Relaxed structures: P63mc CdS(0001)A on R-3m RbTmS2(0001)

4 cells of CdS(0001)A on 4 of RbTmS2(0001), with [2-1-10] along [1-210]; the film is strained by −4.0% and −4.0% in the plane and +3.9% along its normal. The learned potential PET-MAD placed the film on the substrate, for up to three pairs of terminations. DFT then relaxed up to 6 Å on each side of the interface, with the rest of the substrate held and the rest of the film rigid, and the same atoms of each slab alone.

The interface (28 Cd, 12 Rb, 52 S and 12 Tm atoms), relaxed in r2SCAN+rVV10:
104
Lattice="-7.9634 0 0 3.9817 -6.8965 0 0 0 60.48" pbc="T T F"
Rb -2.012 -3.461 6.683
Rb -4.003 -0.012 6.683
S -3.984 -4.596 8.769
S -0.005 -4.599 8.751
S -1.996 -1.15 8.751
S -5.975 -1.148 8.769
Tm 2 -5.742 10.237
Tm 0.009 -2.294 10.237
Tm -2.012 -5.757 10.268
Tm -4.003 -2.309 10.268
S 0.009 -6.889 11.762
S 1.977 -3.454 11.762
S -1.982 -3.44 11.762
S -0.014 -0.006 11.762
Rb -3.982 -4.598 14.085
Rb 0 -4.598 14.085
Rb -5.973 -1.149 14.085
Rb -1.991 -1.149 14.085
S -1.991 -5.747 16.434
S 1.991 -5.747 16.434
S -3.982 -2.299 16.434
S 0 -2.299 16.434
Tm -1.991 -3.448 17.887
Tm 1.991 -3.448 17.887
Tm -3.982 0 17.887
Tm 0 0 17.887
S -3.982 -4.598 19.34
S 0 -4.598 19.34
S -5.973 -1.149 19.34
S -1.991 -1.149 19.34
Rb -1.991 -5.747 21.69
Rb 1.991 -5.747 21.69
Rb -3.982 -2.299 21.69
Rb 0 -2.299 21.69
S -3.995 -6.862 24.05
S -5.954 -3.458 24.042
S 0.084 -6.847 24.093
S -1.958 -3.408 24.063
Tm -3.957 -4.561 25.506
Tm 0.017 -4.531 25.533
Tm -5.953 -1.131 25.472
Tm -1.936 -1.146 25.563
S -2 -5.716 26.834
S -3.97 -2.292 26.902
S 0.085 -2.247 26.942
S 2.054 -5.699 27.236
Rb -1.892 -3.471 28.984
Rb -4.403 -0.102 29.051
Cd 2.479 -5.396 29.788
S 0.405 -4.534 31.093
Cd 0.374 -2.096 31.206
S -3.549 -4.781 31.303
S -1.827 -0.938 31.276
Cd -3.924 -2.412 31.673
S -5.676 -0.727 31.757
Cd 0.331 -4.691 33.579
Cd -3.692 -4.843 33.823
Cd -1.7 -1.105 33.856
Cd -5.722 -1.155 34.259
S -3.643 -2.438 34.815
S 0.201 -2.425 34.839
S -1.608 -5.667 34.905
S 2.217 -5.743 34.876
Cd -1.706 -5.765 37.38
Cd 2.276 -5.765 37.38
Cd -3.696 -2.316 37.38
Cd 0.285 -2.316 37.38
S -3.696 -4.615 38.381
S 0.286 -4.615 38.381
S -5.687 -1.167 38.381
S -1.705 -1.167 38.381
Cd -3.692 -4.616 40.897
Cd 0.29 -4.616 40.897
Cd -5.683 -1.167 40.897
Cd -1.701 -1.167 40.897
S -1.701 -5.765 41.895
S 2.28 -5.765 41.895
S -3.692 -2.317 41.895
S 0.289 -2.317 41.895
Cd -1.706 -5.765 44.407
Cd 2.276 -5.765 44.407
Cd -3.696 -2.316 44.407
Cd 0.285 -2.316 44.407
S -3.696 -4.615 45.408
S 0.286 -4.615 45.408
S -5.687 -1.167 45.408
S -1.705 -1.167 45.408
Cd -3.692 -4.616 47.923
Cd 0.29 -4.616 47.923
Cd -5.683 -1.167 47.923
Cd -1.701 -1.167 47.923
S 2.28 -5.769 48.861
S -3.687 -2.315 48.863
S 0.286 -2.316 48.861
S -1.702 -5.764 49.006
Cd 2.263 -5.94 51.358
Cd -3.549 -2.237 51.365
Cd 0.127 -2.234 51.356
Cd -1.725 -5.769 51.578
S -3.764 -4.588 52.432
S 0.324 -4.589 52.419
S -5.691 -1.232 52.42
S -1.707 -1.169 52.584
Cd -5.708 -3.467 53.481

The strained slab of P63mc CdS(0001)A alone (28 Cd and 28 S atoms), relaxed in r2SCAN+rVV10:
56
Lattice="-7.9634 0 0 3.9817 -6.8965 0 0 0 35.84" pbc="T T F"
Cd 2.343 -5.482 6.772
Cd -3.791 -2.321 6.776
Cd 0.505 -2.305 6.777
S -3.341 -4.691 6.881
S 0.073 -4.672 6.882
S -5.622 -0.753 6.889
S -1.645 -1.07 6.979
Cd -3.577 -4.561 9.405
Cd 0.301 -4.558 9.406
Cd -5.618 -1.022 9.412
Cd -1.638 -1.079 9.55
S 2.341 -5.637 10.42
S -3.663 -2.252 10.42
S 0.385 -2.249 10.42
S -1.639 -5.677 10.486
Cd -1.65 -5.69 12.956
Cd 2.331 -5.69 12.956
Cd -3.641 -2.242 12.956
Cd 0.34 -2.242 12.956
S -3.64 -4.54 13.957
S 0.341 -4.54 13.957
S -5.631 -1.092 13.957
S -1.65 -1.092 13.957
Cd -3.636 -4.541 16.473
Cd 0.345 -4.541 16.473
Cd -5.627 -1.093 16.473
Cd -1.645 -1.093 16.473
S -1.646 -5.69 17.471
S 2.336 -5.69 17.471
S -3.637 -2.242 17.471
S 0.345 -2.242 17.471
Cd -1.65 -5.69 19.983
Cd 2.331 -5.69 19.983
Cd -3.641 -2.242 19.983
Cd 0.34 -2.242 19.983
S -3.64 -4.54 20.984
S 0.341 -4.54 20.984
S -5.631 -1.092 20.984
S -1.65 -1.092 20.984
Cd -3.636 -4.541 23.5
Cd 0.345 -4.541 23.5
Cd -5.627 -1.093 23.5
Cd -1.645 -1.093 23.5
S 2.335 -5.694 24.437
S -3.632 -2.24 24.439
S 0.341 -2.241 24.437
S -1.647 -5.69 24.582
Cd 2.318 -5.865 26.933
Cd -3.494 -2.162 26.941
Cd 0.183 -2.16 26.932
Cd -1.67 -5.694 27.154
S -3.709 -4.513 28.008
S 0.38 -4.514 27.995
S -5.636 -1.157 27.996
S -1.652 -1.094 28.16
Cd -5.652 -3.392 29.057

The interface (28 Cd, 12 Rb, 52 S and 12 Tm atoms), relaxed in r2SCAN+rVV10:
104
Lattice="-7.9634 0 0 3.9817 -6.8965 0 0 0 64" pbc="T T F"
Rb -2.012 -3.461 7.308
Rb -4.003 -0.012 7.308
S -3.984 -4.596 9.394
S -0.005 -4.599 9.376
S -1.996 -1.15 9.376
S -5.975 -1.148 9.394
Tm -2.012 -5.757 10.893
Tm 2 -5.742 10.862
Tm -4.003 -2.309 10.893
Tm 0.009 -2.294 10.862
S 0.009 -6.889 12.387
S 1.977 -3.454 12.387
S -1.982 -3.44 12.387
S -0.014 -0.006 12.387
Rb -3.982 -4.598 14.71
Rb 0 -4.598 14.71
Rb -5.973 -1.149 14.71
Rb -1.991 -1.149 14.71
S -1.991 -5.747 17.059
S 1.991 -5.747 17.059
S -3.982 -2.299 17.059
S 0 -2.299 17.059
Tm -1.991 -3.448 18.512
Tm 1.991 -3.448 18.512
Tm -3.982 0 18.512
Tm 0 0 18.512
S -3.982 -4.598 19.965
S 0 -4.598 19.965
S -5.973 -1.149 19.965
S -1.991 -1.149 19.965
Rb -1.991 -5.747 22.315
Rb 1.991 -5.747 22.315
Rb -3.982 -2.299 22.315
Rb 0 -2.299 22.315
S -5.967 -3.445 24.65
S -3.977 -6.896 24.652
S -2.003 -3.455 24.651
S -3.994 -0.011 24.653
Tm -4.004 -4.608 26.138
Tm 0.008 -4.592 26.111
Tm -5.997 -1.163 26.142
Tm -1.983 -1.144 26.116
S -1.995 -5.748 27.548
S 1.98 -5.75 27.545
S -3.989 -2.297 27.562
S -0.017 -2.308 27.553
Rb -0.003 -6.868 29.711
Rb -2.011 -3.486 29.715
S -1.201 -5.317 32.455
Cd -2.306 -6.679 34.184
Cd -0.552 -3.711 34.2
S -0.083 -1.381 35.238
Cd -2.196 -0.193 35.191
Cd -4.414 -3.499 35.321
S 1.449 -4.685 35.58
S -4.455 -1.082 35.562
S -2.363 -4.655 35.781
Cd -0.332 -1.272 37.978
Cd 1.6 -4.697 38.132
Cd -4.363 -1.232 38.122
Cd -2.35 -4.706 38.231
S -4.351 -3.549 39.094
S -0.369 -3.549 39.094
S -6.342 -0.101 39.094
S -2.36 -0.101 39.094
Cd -4.353 -3.553 41.606
Cd -0.371 -3.553 41.606
Cd -6.344 -0.104 41.606
Cd -2.362 -0.104 41.606
S -2.362 -4.701 42.607
S 1.62 -4.701 42.607
S -4.353 -1.253 42.607
S -0.371 -1.253 42.607
Cd -2.359 -4.698 45.123
Cd 1.623 -4.698 45.123
Cd -4.35 -1.25 45.123
Cd -0.368 -1.25 45.123
S -4.351 -3.549 46.121
S -0.369 -3.549 46.121
S -6.342 -0.101 46.121
S -2.36 -0.101 46.121
Cd -4.353 -3.553 48.633
Cd -0.371 -3.553 48.633
Cd -6.344 -0.104 48.633
Cd -2.362 -0.104 48.633
S -2.362 -4.701 49.634
S 1.62 -4.701 49.634
S -4.353 -1.253 49.634
S -0.371 -1.253 49.634
Cd 1.62 -4.698 52.147
Cd -2.362 -4.698 52.152
Cd -4.351 -1.25 52.152
Cd -0.376 -1.25 52.152
S -4.362 -3.555 53.146
S -0.362 -3.555 53.145
S -6.345 -0.102 53.078
S -2.363 -0.089 53.152
Cd -4.035 -3.367 55.633
Cd -0.701 -3.378 55.632
Cd -2.361 -0.486 55.638
Cd -6.347 -0.111 55.616
S -2.372 -4.769 56.725
S -4.408 -1.226 56.727
S -0.317 -1.238 56.725

The strained slab of P63mc CdS(0001)A alone (28 Cd and 28 S atoms), relaxed in r2SCAN+rVV10:
56
Lattice="-7.9634 0 0 3.9817 -6.8965 0 0 0 38.4" pbc="T T F"
S -2.35 -2.415 7.252
Cd -4.164 -3.465 8.767
Cd -0.537 -3.459 8.768
Cd -2.343 -0.32 8.767
S 1.629 -4.713 9.463
Cd -6.312 -0.117 9.862
S -2.351 -4.635 10.131
S -4.257 -1.311 10.139
S -0.416 -1.298 10.126
Cd 1.619 -4.725 12.311
Cd -2.364 -4.707 12.613
Cd -4.338 -1.288 12.619
Cd -0.391 -1.288 12.608
S -4.352 -3.577 13.518
S -0.371 -3.577 13.518
S -6.343 -0.129 13.518
S -2.361 -0.129 13.518
Cd -4.354 -3.581 16.03
Cd -0.373 -3.581 16.03
Cd -6.345 -0.133 16.03
Cd -2.364 -0.133 16.03
S -2.363 -4.73 17.031
S 1.618 -4.73 17.031
S -4.354 -1.281 17.031
S -0.373 -1.281 17.031
Cd -2.361 -4.726 19.547
Cd 1.621 -4.726 19.547
Cd -4.352 -1.278 19.547
Cd -0.37 -1.278 19.547
S -4.352 -3.577 20.545
S -0.371 -3.577 20.545
S -6.343 -0.129 20.545
S -2.361 -0.129 20.545
Cd -4.354 -3.581 23.057
Cd -0.373 -3.581 23.057
Cd -6.345 -0.133 23.057
Cd -2.364 -0.133 23.057
S -2.363 -4.73 24.058
S 1.618 -4.73 24.058
S -4.354 -1.281 24.058
S -0.373 -1.281 24.058
Cd -2.363 -4.727 26.576
Cd 1.618 -4.727 26.571
Cd -4.352 -1.279 26.576
Cd -0.378 -1.279 26.576
S -6.346 -0.131 27.502
S -4.364 -3.583 27.57
S -0.364 -3.583 27.57
S -2.365 -0.117 27.576
Cd -6.349 -0.139 30.04
Cd -4.036 -3.395 30.057
Cd -0.703 -3.407 30.056
Cd -2.362 -0.514 30.062
S -2.374 -4.797 31.149
S -0.318 -1.266 31.149
S -4.41 -1.255 31.151
